Relaxed point defects in GeSb2O7 (C2/c)

Each is one defect in a periodic cell, named by the atoms that it adds and removes. Nearby atoms may have rearranged, and its site needn't be the most stable one. Unless it was free, the lattice is the bulk crystal's, which may come from another functional.

O in place of one Ge atom (Ge7O57Sb16, charge +1, atomic moments summing to 0.8 μB), loosely relaxed in r2SCAN:
80
Lattice="8.4174 2.3547 5.4591 8.5956 2.3547 -5.3271 -0.0891 9.4189 5.3931" pbc="T T T"
O 8.5 4.344 -3.92
Sb 10.25 3.609 -3.626
O 9.732 2.791 -1.987
O 4.758 1.644 -1.631
Sb 6.848 5.921 -1.568
O 13.41 4.365 -1.42
O 8.542 5.07 -1.266
O 12.147 6.75 -0.991
Sb 10.215 5.964 -0.948
O 7.101 2.772 -0.617
O 7.311 7.511 -0.6
O 11.039 9.099 0.045
O 2.352 2.21 0.127
O 11.026 4.343 0.09
O 5.969 5.091 0.065
O 9.723 6.672 0.734
O 9.957 11.373 0.76
Sb 6.713 3.436 1.131
O 4.894 7.398 1.086
Sb 6.821 8.191 1.088
O 13.324 5.093 1.248
Sb 15.257 5.813 1.231
O 4.865 2.801 1.285
O 8.43 4.315 1.383
O 8.476 9.145 1.386
O 3.574 5.096 1.614
O 12.066 7.534 1.634
Sb 10.13 3.492 1.699
Sb 10.143 8.273 1.707
O 7.287 6.657 2.121
O 15.75 8.987 2.206
O 7.15 11.301 2.203
Ge 12.594 6.115 2.642
Ge 4.256 8.206 2.61
O 11.003 5.095 2.739
O 2.516 7.478 2.726
O 5.961 8.995 2.736
O 2.494 2.763 2.766
Ge 4.234 3.581 2.777
O 5.962 4.384 2.823
O 14.37 6.702 2.833
O 11.022 9.768 2.792
Ge 12.742 10.549 2.821
O 14.415 11.415 2.825
O 1.186 5.168 3.351
O 9.696 7.505 3.379
O 9.796 2.844 3.464
Sb 6.769 5.92 3.797
O 4.852 6.746 3.819
O 13.335 9.04 3.896
Sb 6.868 10.494 3.898
O 8.438 5.026 4.066
O 8.581 9.708 4.088
O 12.049 6.688 4.34
Sb 1.569 8.277 4.345
O 3.667 9.011 4.262
Sb 10.093 5.923 4.364
Sb 10.193 10.677 4.419
O 12.081 11.401 4.418
O 4.013 10.415 4.667
O 7.256 2.719 4.914
O 7.325 7.411 4.863
Ge 4.194 5.953 5.388
O 5.873 5.081 5.461
Ge 12.672 8.215 5.47
O 10.971 9.055 5.475
O 6.095 9.692 5.471
O 14.382 12.139 5.538
Ge 12.657 12.94 5.514
O 9.568 6.677 6.082
O 9.604 11.335 6.101
O 4.791 7.43 6.527
Sb 6.73 8.197 6.508
O 8.441 9.055 6.838
Sb 10.13 8.236 7.143
O 3.412 9.678 7.116
O 11.999 12.112 7.072
O 7.228 11.353 7.575
Sb 6.614 10.645 9.215
O 8.323 9.774 9.52

Sb in place of one O atom (Ge8O55Sb17, charge +1), loosely relaxed in r2SCAN:
80
Lattice="8.4174 2.3547 5.4591 8.5956 2.3547 -5.3271 -0.0891 9.4189 5.3931" pbc="T T T"
O 8.659 4.42 -3.91
Sb 10.3 3.456 -3.689
O 9.781 2.759 -1.997
Sb 6.842 6.008 -1.555
O 4.935 1.989 -1.513
O 8.486 5.085 -1.247
O 12.108 6.707 -1.075
Sb 10.168 5.973 -1.041
Ge 12.434 3.626 -0.756
O 7.39 2.793 -0.562
O 7.263 7.622 -0.634
O 15.413 4.851 -0.101
O 2.538 1.992 0.015
O 10.965 4.366 -0.015
Ge 4.273 5.913 0.034
Ge 4.271 1.213 0.052
O 6.012 5.146 0.089
O 11.039 9.009 0.062
O 9.693 6.634 0.66
O 9.648 11.366 0.693
O 4.903 2.817 0.987
Sb 6.871 3.527 1.109
O 4.912 7.414 1.168
Sb 6.904 8.105 1.178
Sb 15.336 6.131 1.318
O 8.595 4.336 1.434
O 13.395 5.268 1.385
O 8.553 9.055 1.456
O 3.571 5.12 1.593
O 12.103 7.409 1.692
Sb 10.209 8.133 1.714
Sb 10.287 3.449 1.759
O 7.358 6.53 2.097
O 15.703 8.852 2.115
O 7.057 11.361 2.218
Ge 4.166 3.634 2.554
Ge 12.701 10.443 2.635
O 2.43 2.729 2.658
O 5.941 4.361 2.713
O 2.538 7.417 2.702
O 10.971 9.734 2.716
O 14.379 11.201 2.653
O 11.011 5.094 2.798
Ge 4.237 8.208 2.781
Ge 12.709 5.944 2.925
O 14.46 6.755 2.977
O 5.963 8.996 2.957
O 1.09 5.124 3.251
O 4.755 2.127 3.362
O 9.733 2.797 3.444
O 9.66 7.443 3.395
Sb 6.74 5.886 3.769
O 4.836 6.646 3.796
O 13.313 9.039 3.885
Sb 6.759 10.605 3.975
O 8.447 9.721 4.116
O 8.385 4.977 4.207
O 12.048 11.315 4.195
Sb 10.084 5.9 4.431
O 12.033 6.732 4.437
Sb 1.728 8.302 4.385
O 3.605 9.01 4.405
Sb 10.12 10.582 4.375
O 7.238 7.458 4.743
O 5.864 5.075 5.414
Ge 4.115 5.823 5.361
O 10.963 9.059 5.438
O 5.891 9.788 5.544
O 9.621 6.684 6.085
O 9.791 11.32 6.086
Sb 14.092 12.842 6.35
O 4.75 7.304 6.403
Sb 6.691 8.074 6.428
O 8.32 9.053 6.792
O 3.498 9.747 6.972
Sb 10.053 8.268 7.089
O 12.114 12.127 7.287
O 7.281 11.403 7.505
Sb 6.824 10.422 9.054
O 8.583 9.722 9.429

Sb in place of one O atom (Ge8O55Sb17, charge +3), loosely relaxed in r2SCAN:
80
Lattice="8.4174 2.3547 5.4591 8.5956 2.3547 -5.3271 -0.0891 9.4189 5.3931" pbc="T T T"
Sb 10.484 3.372 -3.599
O 9.775 2.752 -1.95
O 8.557 5.093 -1.691
O 4.947 2.016 -1.603
O 13.455 4.314 -1.464
Sb 6.73 5.874 -1.504
Sb 10.304 5.915 -0.957
O 12.151 6.743 -1.01
O 7.32 2.829 -0.606
O 7.326 7.413 -0.567
Ge 4.293 1.216 -0.04
O 2.616 2 -0.034
O 11.022 4.287 0.05
O 5.956 5.05 0.118
Ge 4.242 5.88 0.098
O 11.005 9.064 0.069
O 9.666 6.59 0.675
O 9.688 11.376 0.718
Sb 6.813 3.419 1.124
Sb 15.097 5.74 1.063
Sb 6.802 8.165 1.115
O 4.891 2.719 1.151
O 13.283 5.038 1.197
O 4.879 7.41 1.159
O 8.485 4.345 1.407
O 8.479 9.053 1.404
O 3.573 5.069 1.641
Sb 10.171 3.435 1.691
O 12.057 7.426 1.671
Sb 10.151 8.165 1.706
O 7.299 6.602 2.148
O 7.308 11.396 2.082
O 15.734 8.962 2.171
O 10.994 5.066 2.723
O 2.493 7.476 2.73
Ge 4.228 8.284 2.733
O 5.956 9.058 2.743
O 2.61 2.713 2.77
Ge 4.267 3.527 2.763
O 5.964 4.323 2.765
Ge 12.689 5.908 2.798
O 14.35 6.718 2.841
O 10.984 9.758 2.77
Ge 12.725 10.521 2.815
O 14.468 11.318 2.848
O 1.125 5.032 3.268
O 9.658 2.837 3.413
O 9.626 7.431 3.396
Sb 6.668 5.95 3.791
O 4.803 6.769 3.829
Sb 6.784 10.684 3.753
O 13.305 9.031 3.942
O 8.414 9.73 4.105
Sb 10.214 5.895 4.346
O 3.552 9.091 4.306
O 12.041 6.706 4.395
Sb 1.616 8.336 4.362
Sb 10.107 10.581 4.423
O 12.053 11.364 4.363
O 8.401 5.114 4.515
O 7.228 2.762 4.755
O 7.238 7.417 4.898
O 5.775 5.104 5.389
Ge 4.109 5.932 5.408
O 5.901 9.828 5.402
Ge 12.654 12.856 5.44
O 10.924 8.993 5.474
O 14.41 12.106 5.515
O 9.643 6.608 6.138
O 9.623 11.268 6.121
Sb 6.657 8.302 6.453
O 4.797 7.406 6.554
Sb 8.4 5.202 6.831
O 8.396 9.02 6.805
O 3.619 9.74 6.99
O 12.011 12.109 7.051
Sb 10.125 8.299 7.188
O 7.161 11.25 7.483
Sb 6.692 10.579 9.193
O 8.396 9.734 9.488

Sb in place of one O atom (Ge8O55Sb17, charge +5), loosely relaxed in r2SCAN:
80
Lattice="8.4174 2.3547 5.4591 8.5956 2.3547 -5.3271 -0.0891 9.4189 5.3931" pbc="T T T"
Sb 10.565 3.258 -3.613
O 7.444 2.077 -3.31
O 9.736 2.81 -1.986
O 4.934 2.023 -1.612
O 13.435 4.333 -1.46
O 8.544 5.095 -1.521
Sb 6.698 5.872 -1.467
O 12.115 6.725 -1.047
Sb 10.323 5.874 -0.849
O 7.31 2.838 -0.598
O 7.295 7.436 -0.581
Ge 4.3 1.229 -0.047
O 2.554 1.97 0.048
O 11.011 4.251 0.057
O 5.927 5.026 0.117
Ge 4.231 5.861 0.102
O 11.009 9.05 0.052
O 9.613 6.66 0.673
O 9.628 11.384 0.716
Sb 15.021 5.711 1.034
O 4.877 2.71 1.145
Sb 6.818 3.419 1.142
Sb 6.811 8.163 1.124
O 13.238 5.007 1.2
O 4.888 7.406 1.177
O 8.497 4.341 1.404
O 8.466 9.095 1.396
O 3.553 5.076 1.644
Sb 10.159 3.399 1.712
O 12.053 7.412 1.651
Sb 10.143 8.216 1.71
Sb 0.282 3.212 1.757
O 7.305 6.6 2.137
O 15.661 8.944 2.195
O 2.497 2.663 2.708
Ge 4.246 3.515 2.732
O 10.984 5.039 2.709
Ge 4.254 8.277 2.746
O 5.964 9.086 2.74
O 10.981 9.818 2.734
O 5.945 4.316 2.766
Ge 12.673 5.899 2.798
O 14.407 6.693 2.768
O 2.51 7.444 2.762
Ge 12.757 10.497 2.834
O 14.474 11.313 2.849
O 1.079 4.752 3
O 9.65 2.817 3.434
O 9.643 7.474 3.382
Sb 6.785 10.708 3.745
Sb 6.728 5.925 3.794
O 4.838 6.722 3.868
O 13.278 8.995 3.934
O 8.42 9.757 4.072
Sb 10.153 5.882 4.287
O 3.553 9.084 4.312
O 12.039 11.383 4.336
O 8.402 5.075 4.428
O 12.022 6.667 4.383
Sb 1.621 8.324 4.368
Sb 10.103 10.615 4.397
O 7.259 2.786 4.783
O 7.251 7.414 4.906
O 5.849 5.049 5.44
Ge 4.142 5.936 5.439
O 10.959 9.049 5.441
O 5.906 9.845 5.392
Ge 12.651 12.833 5.447
O 14.408 12.126 5.52
O 9.693 6.745 6.008
O 9.604 11.251 6.108
Sb 6.636 8.312 6.433
O 4.802 7.388 6.558
O 8.374 9.019 6.846
O 3.683 9.7 6.975
Sb 10.146 8.391 7.12
O 11.995 12.079 7.05
O 7.174 11.258 7.51
Sb 6.696 10.574 9.204
O 8.407 9.716 9.491

Sb in place of one O atom (Ge8O55Sb17, charge +7), loosely relaxed in r2SCAN:
80
Lattice="8.4174 2.3547 5.4591 8.5956 2.3547 -5.3271 -0.0891 9.4189 5.3931" pbc="T T T"
O 8.537 3.746 -4.189
Sb 10.451 3.675 -3.598
O 6.992 1.93 -3.216
Sb 6.816 5.998 -1.578
O 4.889 1.941 -1.529
O 13.476 4.194 -1.386
O 8.528 5.123 -1.371
Sb 10.156 6.078 -0.95
O 12.13 6.724 -1.036
O 8.464 9.98 -0.908
O 7.278 2.821 -0.629
O 7.229 7.689 -0.612
O 15.572 4.726 -0.154
O 2.537 1.981 0.007
Ge 12.502 3.657 0.043
O 10.863 4.403 0.029
O 10.992 9.014 0.019
O 5.958 5.164 0.057
O 9.548 6.758 0.711
Sb 6.764 3.556 1.044
Sb 8.39 10.97 1.036
O 4.884 7.435 1.066
O 4.876 2.738 1.181
O 13.232 5.111 1.219
Sb 14.989 6.07 1.234
Sb 6.821 7.902 1.21
O 8.448 4.397 1.378
O 3.557 5.11 1.545
O 8.463 9.08 1.513
O 12.124 7.403 1.636
Sb 10.075 3.475 1.719
Sb 10.311 8.116 1.802
O 7.396 6.428 2.129
O 15.7 8.828 2.106
O 2.543 7.404 2.515
Ge 4.173 3.742 2.629
Ge 4.256 8.267 2.613
O 5.979 9.03 2.653
O 2.517 2.793 2.787
O 5.943 4.285 2.803
O 10.905 5.049 2.784
O 10.986 9.751 2.755
Ge 12.689 10.578 2.779
O 14.46 11.331 2.841
Ge 12.622 5.798 2.88
O 14.335 6.689 2.933
O 9.485 11.86 2.987
O 1.137 5.272 3.331
O 9.611 2.688 3.392
O 9.581 7.483 3.422
Sb 6.74 5.899 3.817
O 4.84 6.693 3.775
O 13.306 9.08 3.874
Sb 6.704 10.583 3.973
Sb 1.81 8.176 4.128
O 8.413 9.747 4.056
O 8.36 4.937 4.195
O 3.608 9.028 4.201
O 11.965 11.464 4.323
Sb 10.021 5.895 4.41
O 11.972 6.681 4.375
Sb 10.11 10.601 4.415
O 7.226 7.489 4.763
O 5.809 5.116 5.411
Ge 4.107 5.947 5.353
Ge 12.603 8.212 5.386
O 10.891 9.004 5.403
Ge 4.16 10.591 5.435
O 5.845 9.744 5.52
O 1.575 8.986 5.911
O 9.566 11.361 6.04
O 9.569 6.49 6.164
O 4.741 7.445 6.506
Sb 6.687 8.091 6.468
O 8.314 9.053 6.874
Sb 10.016 8.15 7.023
O 11.989 12.176 6.99
O 3.571 9.844 7.062
O 7.281 11.396 7.401
Sb 6.633 10.63 8.932

Sb in place of one O atom (Ge8O55Sb17, charge +2, atomic moments summing to 0.8 μB), loosely relaxed in r2SCAN:
80
Lattice="8.4174 2.3547 5.4591 8.5956 2.3547 -5.3271 -0.0891 9.4189 5.3931" pbc="T T T"
O 8.631 4.385 -3.931
Sb 10.294 3.447 -3.689
O 9.762 2.749 -2.004
Sb 6.853 5.995 -1.596
O 4.935 1.995 -1.509
O 8.504 5.085 -1.272
O 12.142 6.677 -1.063
Sb 10.175 5.983 -1.031
Ge 12.418 3.639 -0.766
O 7.293 7.595 -0.662
O 7.387 2.828 -0.599
O 15.378 4.756 -0.157
Ge 4.26 1.204 0.047
O 2.535 1.986 0.02
O 10.96 4.372 -0.006
O 6.014 5.162 0.065
Ge 12.727 8.176 0.051
O 11.049 9.01 0.068
O 9.703 6.638 0.672
O 9.631 11.363 0.69
O 4.907 2.822 0.992
Sb 6.861 3.585 1.062
Sb 6.934 8.086 1.133
O 4.901 7.408 1.18
Sb 15.328 6.054 1.274
O 8.587 4.364 1.423
O 13.387 5.238 1.379
O 8.56 9.053 1.465
O 3.582 5.118 1.597
O 12.116 7.41 1.694
Sb 10.215 8.136 1.729
Sb 10.261 3.461 1.761
O 7.346 6.53 2.098
O 15.748 8.898 2.11
O 7.018 11.312 2.179
Ge 4.196 3.635 2.558
O 2.487 2.682 2.705
O 5.963 4.352 2.722
O 2.514 7.412 2.717
O 10.977 9.735 2.724
Ge 12.707 10.463 2.655
O 14.408 11.279 2.717
O 11.016 5.084 2.805
Ge 4.228 8.171 2.813
Ge 12.715 5.956 2.924
O 14.469 6.751 2.93
O 5.925 9.051 2.926
O 1.131 5.156 3.279
O 4.837 2.073 3.357
O 9.69 2.762 3.425
O 9.659 7.443 3.408
Sb 6.762 5.897 3.784
O 4.841 6.64 3.818
O 13.325 9.056 3.879
Sb 6.76 10.619 3.985
O 8.435 9.722 4.125
O 8.4 4.977 4.202
O 12.039 11.326 4.198
Sb 10.096 5.902 4.438
O 12.041 6.74 4.436
Sb 1.692 8.281 4.388
O 3.58 9.004 4.408
Sb 10.112 10.58 4.375
O 7.219 7.487 4.745
O 5.883 5.057 5.419
O 10.959 9.056 5.437
Ge 12.691 8.288 5.492
O 5.888 9.794 5.552
O 9.628 6.654 6.109
O 9.807 11.33 6.085
O 4.782 7.333 6.441
Sb 6.71 8.113 6.446
Sb 13.957 12.754 6.461
O 8.346 9.077 6.802
O 3.501 9.743 6.978
Sb 10.064 8.251 7.084
O 12.108 12.117 7.314
O 7.301 11.421 7.409
Sb 6.8 10.552 8.976
O 8.469 9.741 9.486

Sb in place of one O atom (Ge8O55Sb17, charge +4, atomic moments summing to 0.8 μB), loosely relaxed in r2SCAN:
80
Lattice="8.4174 2.3547 5.4591 8.5956 2.3547 -5.3271 -0.0891 9.4189 5.3931" pbc="T T T"
Sb 10.532 3.306 -3.615
O 9.751 2.798 -1.969
O 4.939 2.015 -1.609
O 8.53 5.077 -1.552
O 13.451 4.326 -1.458
Sb 6.685 5.872 -1.462
O 12.11 6.753 -1.046
Sb 10.324 5.874 -0.885
O 7.309 2.826 -0.592
O 7.3 7.43 -0.578
Ge 4.296 1.23 -0.045
O 2.574 1.982 0.008
O 11.033 4.275 0.069
O 5.927 5.035 0.135
Ge 4.222 5.86 0.099
O 11.004 9.057 0.051
O 9.622 6.653 0.65
O 9.645 11.382 0.716
O 4.882 2.711 1.149
Sb 6.817 3.417 1.142
Sb 15.147 5.785 1.074
Sb 6.805 8.163 1.123
O 13.322 5.044 1.198
O 4.878 7.405 1.168
O 8.5 4.339 1.393
O 8.472 9.077 1.397
O 3.545 5.065 1.638
Sb 0.204 3.119 1.699
Sb 10.17 3.411 1.705
O 12.051 7.417 1.65
Sb 10.15 8.202 1.706
O 7.298 6.599 2.137
O 7.338 11.433 2.091
O 15.653 8.947 2.196
O 10.995 5.047 2.698
Ge 4.246 8.271 2.742
O 5.961 9.069 2.745
O 10.98 9.805 2.745
O 2.569 2.664 2.754
Ge 4.259 3.512 2.752
O 5.948 4.32 2.764
Ge 12.695 5.896 2.787
O 14.376 6.717 2.835
O 2.494 7.438 2.75
Ge 12.742 10.52 2.836
O 14.468 11.321 2.851
O 1.053 4.731 2.994
O 9.654 2.823 3.424
O 9.638 7.458 3.376
Sb 6.711 5.936 3.797
O 4.822 6.749 3.846
Sb 6.786 10.692 3.75
O 13.273 9.017 3.946
O 8.425 9.747 4.098
Sb 10.166 5.875 4.287
O 3.547 9.083 4.306
O 8.398 5.082 4.413
O 12.022 6.674 4.379
Sb 1.618 8.329 4.364
Sb 10.109 10.611 4.406
O 12.044 11.391 4.354
O 7.248 2.77 4.772
O 7.238 7.428 4.9
O 5.806 5.082 5.403
Ge 4.132 5.94 5.424
O 10.939 9.028 5.447
O 5.899 9.838 5.397
O 14.415 12.108 5.518
Ge 12.682 12.87 5.469
O 9.659 6.699 6.019
O 9.621 11.254 6.118
Sb 6.631 8.309 6.441
O 4.79 7.401 6.56
O 8.371 9.013 6.84
O 3.653 9.717 6.975
Sb 10.131 8.351 7.13
O 12.011 12.097 7.059
O 7.17 11.252 7.503
Sb 6.701 10.58 9.21
O 8.411 9.711 9.483

Sb in place of one O atom (Ge8O55Sb17, charge +6, atomic moments summing to 0.7 μB), loosely relaxed in r2SCAN:
80
Lattice="8.4174 2.3547 5.4591 8.5956 2.3547 -5.3271 -0.0891 9.4189 5.3931" pbc="T T T"
O 8.559 3.769 -4.176
Sb 10.46 3.672 -3.588
O 7.011 1.944 -3.217
Sb 6.819 5.96 -1.579
O 4.892 1.948 -1.529
O 13.41 4.306 -1.43
O 8.538 5.093 -1.383
Sb 10.148 6.07 -0.951
O 12.115 6.738 -1.028
O 8.516 10.006 -0.874
O 7.286 7.632 -0.658
O 7.283 2.798 -0.604
O 15.586 4.794 -0.166
O 2.545 1.986 0.011
Ge 12.517 3.674 0.036
O 10.863 4.398 0.03
O 10.997 9.019 0.031
O 5.962 5.129 0.059
O 9.559 6.742 0.716
Sb 8.371 10.98 1.019
Sb 6.769 3.518 1.076
O 4.868 7.436 1.053
Sb 6.795 7.99 1.132
O 4.874 2.731 1.18
O 13.245 5.12 1.214
Sb 15.006 6.1 1.219
O 8.441 4.39 1.395
O 8.487 9.101 1.526
O 3.56 5.085 1.561
O 12.121 7.397 1.647
Sb 10.08 3.477 1.717
Sb 10.303 8.111 1.802
O 7.354 6.506 2.076
O 15.68 8.784 2.087
O 2.54 7.408 2.521
Ge 4.254 8.264 2.616
Ge 4.188 3.695 2.668
O 5.966 9.041 2.663
O 2.498 2.803 2.78
O 5.941 4.31 2.79
O 10.907 5.049 2.781
O 10.988 9.742 2.764
Ge 12.686 10.551 2.772
O 14.428 11.285 2.803
Ge 12.623 5.799 2.871
O 14.341 6.674 2.932
O 9.495 11.858 3.002
O 1.132 5.265 3.335
O 9.633 2.708 3.397
O 9.58 7.472 3.422
Sb 6.74 5.931 3.767
O 4.832 6.706 3.757
O 13.309 9.06 3.884
Sb 6.706 10.575 3.963
Sb 1.823 8.19 4.133
O 8.418 9.746 4.071
O 8.351 4.963 4.178
O 3.614 9.035 4.209
O 11.977 11.468 4.319
Sb 10.029 5.891 4.413
O 11.975 6.676 4.375
Sb 10.114 10.599 4.426
O 7.22 7.498 4.752
Ge 4.106 5.944 5.344
O 5.809 5.128 5.379
Ge 12.615 8.197 5.407
O 10.896 8.996 5.41
Ge 4.171 10.594 5.436
O 5.851 9.737 5.516
O 1.564 9.006 5.927
O 9.562 11.355 6.052
O 9.564 6.493 6.159
O 4.731 7.42 6.487
Sb 6.685 8.072 6.466
O 8.312 9.029 6.883
Sb 10.025 8.144 7.033
O 11.989 12.18 6.987
O 3.576 9.842 7.062
O 7.24 11.375 7.492
Sb 6.568 10.568 9.01

Ge in place of one O atom (Ge9O55Sb16, charge +2), loosely relaxed in r2SCAN:
80
Lattice="8.4174 2.3547 5.4591 8.5956 2.3547 -5.3271 -0.0891 9.4189 5.3931" pbc="T T T"
Sb 10.389 3.428 -3.633
O 9.791 2.76 -1.953
O 8.572 5.106 -1.721
O 4.94 2.005 -1.591
O 13.454 4.311 -1.469
Sb 6.738 5.879 -1.537
Sb 10.3 5.92 -0.967
O 12.157 6.742 -1.006
O 7.317 2.821 -0.604
O 7.33 7.409 -0.578
O 2.612 1.996 -0.052
Ge 4.282 1.199 -0.02
O 11.04 4.305 0.063
O 5.96 5.053 0.101
Ge 4.238 5.874 0.071
O 11.01 9.061 0.077
O 9.671 6.589 0.674
O 9.69 11.358 0.711
Sb 6.808 3.43 1.118
Sb 15.191 5.816 1.105
O 4.871 7.407 1.145
Sb 6.797 8.158 1.106
O 4.89 2.716 1.152
O 13.343 5.058 1.202
O 8.488 4.345 1.388
O 8.479 9.036 1.405
O 3.566 5.057 1.621
Sb 10.175 3.444 1.693
O 12.059 7.419 1.671
Sb 10.155 8.156 1.716
O 7.282 6.596 2.135
O 15.76 8.917 2.13
O 7.306 11.39 2.09
O 10.985 5.067 2.73
O 2.488 7.464 2.716
Ge 4.225 8.267 2.729
O 5.949 9.054 2.734
O 2.613 2.726 2.776
Ge 4.267 3.524 2.766
O 5.957 4.328 2.759
Ge 12.688 5.889 2.793
O 10.985 9.751 2.777
Ge 12.708 10.563 2.801
O 14.466 11.33 2.836
O 14.341 6.717 2.865
O 1.148 5.086 3.317
O 9.66 2.825 3.406
O 9.621 7.422 3.403
Sb 6.689 5.949 3.8
O 4.802 6.759 3.817
Sb 6.777 10.676 3.756
O 13.308 9.042 3.929
O 8.418 9.739 4.109
O 3.551 9.077 4.304
Sb 10.179 5.88 4.376
O 12.023 6.702 4.394
Sb 1.617 8.323 4.357
Sb 10.111 10.596 4.418
O 12.06 11.37 4.377
O 8.383 5.098 4.471
O 7.214 2.77 4.774
O 7.218 7.469 4.846
O 5.779 5.121 5.389
Ge 4.112 5.925 5.403
O 5.898 9.82 5.414
O 10.911 8.98 5.466
O 14.413 12.098 5.509
Ge 12.677 12.888 5.464
O 9.634 11.276 6.12
O 9.587 6.539 6.192
Sb 6.666 8.27 6.454
O 4.792 7.413 6.555
O 8.394 9.017 6.806
Ge 8.407 5.24 6.904
O 3.56 9.761 6.992
O 12.019 12.119 7.06
Sb 10.113 8.262 7.177
O 7.165 11.271 7.491
Sb 6.692 10.599 9.2
O 8.386 9.738 9.486

Ge in place of one O atom (Ge9O55Sb16, charge +4), loosely relaxed in r2SCAN:
80
Lattice="8.4174 2.3547 5.4591 8.5956 2.3547 -5.3271 -0.0891 9.4189 5.3931" pbc="T T T"
Sb 10.508 3.345 -3.595
O 9.744 2.792 -1.972
O 8.583 5.121 -1.733
O 4.932 2.02 -1.595
O 13.44 4.319 -1.475
Sb 6.759 5.868 -1.516
Sb 10.284 5.917 -0.95
O 12.156 6.7 -1.021
O 7.314 2.84 -0.613
O 7.328 7.416 -0.579
Ge 4.291 1.208 -0.029
O 2.556 1.981 0.041
O 11.014 4.286 0.042
O 5.955 5.036 0.091
Ge 4.245 5.872 0.091
O 11.014 9.067 0.081
O 9.665 6.59 0.69
O 9.646 11.418 0.719
O 4.882 2.705 1.144
Sb 6.813 3.425 1.123
Sb 15.073 5.726 1.064
Sb 6.805 8.163 1.108
O 13.271 5.015 1.204
O 4.882 7.405 1.162
O 8.483 4.351 1.403
O 8.476 9.063 1.402
O 3.572 5.056 1.636
Sb 10.162 3.434 1.694
O 12.062 7.411 1.669
Sb 10.143 8.166 1.711
O 7.299 6.602 2.136
O 15.732 8.939 2.134
O 7.34 11.442 2.082
O 2.525 2.692 2.709
Ge 4.248 3.518 2.737
O 10.98 5.052 2.748
O 2.505 7.481 2.736
Ge 4.232 8.284 2.733
O 5.953 9.074 2.735
O 5.951 4.317 2.759
Ge 12.672 5.893 2.797
O 14.4 6.692 2.775
O 10.983 9.768 2.76
Ge 12.743 10.499 2.816
O 14.476 11.314 2.842
O 1.146 5.065 3.293
O 9.656 2.83 3.418
O 9.629 7.445 3.41
Sb 6.701 5.935 3.788
Sb 6.78 10.693 3.752
O 4.818 6.723 3.853
O 13.316 9.004 3.923
O 8.416 9.749 4.076
O 3.555 9.091 4.316
O 12.044 11.363 4.348
Sb 10.171 5.89 4.361
O 12.031 6.681 4.399
Sb 1.619 8.334 4.368
Sb 10.108 10.589 4.408
O 8.382 5.115 4.519
O 7.239 2.798 4.777
O 7.233 7.436 4.873
O 5.844 5.063 5.44
Ge 4.127 5.918 5.425
O 5.905 9.84 5.403
Ge 12.639 12.852 5.436
O 10.928 8.991 5.471
O 14.403 12.119 5.511
O 9.604 11.283 6.092
O 9.639 6.583 6.186
Sb 6.663 8.307 6.439
O 4.809 7.391 6.551
O 8.401 9.02 6.806
Ge 8.415 5.431 6.89
O 3.63 9.716 6.987
O 11.998 12.101 7.045
Sb 10.134 8.307 7.193
O 7.172 11.268 7.501
Sb 6.685 10.59 9.198
O 8.387 9.752 9.513

Ge in place of one O atom (Ge9O55Sb16, charge +6), loosely relaxed in r2SCAN:
80
Lattice="8.4174 2.3547 5.4591 8.5956 2.3547 -5.3271 -0.0891 9.4189 5.3931" pbc="T T T"
O 8.553 4.246 -4.06
Sb 10.319 3.604 -3.609
O 9.706 2.756 -2.049
O 4.914 1.939 -1.558
Sb 6.788 6.013 -1.607
O 13.482 4.226 -1.395
O 8.474 5.15 -1.295
Sb 10.155 6.039 -0.981
O 12.125 6.715 -1.036
O 7.274 2.819 -0.651
O 7.136 7.702 -0.612
O 15.672 4.709 -0.19
Ge 4.25 1.193 0.047
O 2.51 1.947 0.009
Ge 12.535 3.641 0.051
O 10.91 4.418 0.068
O 5.947 5.179 0.056
O 11.006 9.054 0.066
O 9.569 6.763 0.679
O 9.81 11.318 0.671
Ge 8.195 10.627 0.763
Sb 6.764 3.572 1.015
O 4.851 7.403 1.107
O 4.874 2.711 1.168
O 13.364 5.042 1.243
Sb 6.781 7.83 1.223
Sb 15.167 6.01 1.268
O 8.461 4.384 1.362
O 3.549 5.105 1.542
O 8.4 9.006 1.484
O 12.114 7.378 1.638
Sb 10.088 3.472 1.734
Sb 10.291 8.123 1.797
O 15.711 8.904 2.118
O 7.251 11.354 2.127
O 7.392 6.384 2.16
Ge 4.139 3.711 2.618
O 2.525 7.414 2.596
Ge 4.225 8.272 2.64
O 5.957 9.057 2.613
O 2.501 2.777 2.739
O 10.949 9.798 2.746
O 5.924 4.259 2.787
O 10.933 5.04 2.778
Ge 12.662 5.801 2.837
Ge 12.669 10.592 2.758
O 14.429 11.367 2.793
O 14.367 6.684 2.907
O 1.141 5.251 3.327
O 9.602 2.701 3.418
O 9.6 7.468 3.416
O 4.844 6.676 3.802
Sb 6.738 5.848 3.855
O 13.273 9.061 3.85
Sb 6.743 10.588 3.898
O 8.444 9.753 4.07
O 8.389 4.919 4.157
Sb 1.8 8.225 4.212
O 3.597 9.048 4.248
Sb 10.047 5.879 4.415
O 11.997 6.659 4.364
Sb 10.118 10.657 4.425
O 12.052 11.434 4.376
O 16.854 12.24 4.456
O 7.215 7.477 4.742
O 5.832 5.039 5.44
Ge 4.124 5.904 5.37
Ge 12.578 8.202 5.376
O 10.896 9.031 5.413
O 5.861 9.757 5.474
O 9.57 6.569 6.115
O 9.605 11.323 6.108
Sb 6.681 8.119 6.434
O 4.747 7.421 6.505
O 8.301 9.074 6.879
Sb 10.011 8.186 7.036
O 3.482 9.779 6.998
O 11.992 12.17 7.014
O 7.296 11.414 7.366
Sb 6.612 10.651 8.881
